Relaxed surfaces of PtBi (P63/mmc)

Miller indices refer to the conventional cell with roughly a = 4.4 Å, c = 5.5 Å. A slab's termination, or an adsorbate's site, needn't be the most stable one. Unless it was free, the lattice is the bulk crystal's, which may come from another functional.

A (10-10) slab (4 Bi and 4 Pt atoms), relaxed in RPBE:
8
Lattice="4.4623 0 0 0 5.6108 0 0 0 20.9008" pbc="T T F"
Bi 0 4.208 7.386
Pt 2.231 2.809 8.582
Pt 2.231 5.607 8.582
Bi 0 1.403 9.708
Bi 2.231 4.208 11.193
Pt 0 0.004 12.319
Pt 0 2.801 12.319
Bi 2.231 1.403 13.515

A (10-10) slab with H added as an adsorbate (8 Bi, 1 H and 8 Pt atoms), relaxed in RPBE with the first 8 atoms held:
17
Lattice="4.4623 5.6108 0 -4.4623 5.6108 0 0 0 20.9008" pbc="T T F"
Bi 0 4.208 6.136
Bi 0 9.819 6.136
Pt -2.231 2.809 7.332
Pt 2.231 2.809 7.332
Pt -2.231 5.607 7.332
Pt 2.231 5.607 7.332
Bi 0 1.403 8.458
Bi 0 7.014 8.458
Bi -2.247 4.208 9.952
Bi 2.248 4.208 9.952
Pt 0 0.031 11.063
Pt 0 8.386 11.063
Pt 0.001 2.79 11.215
Pt 0.001 5.626 11.216
H 0.001 4.208 12.234
Bi -2.231 7.013 12.349
Bi 2.232 7.014 12.35
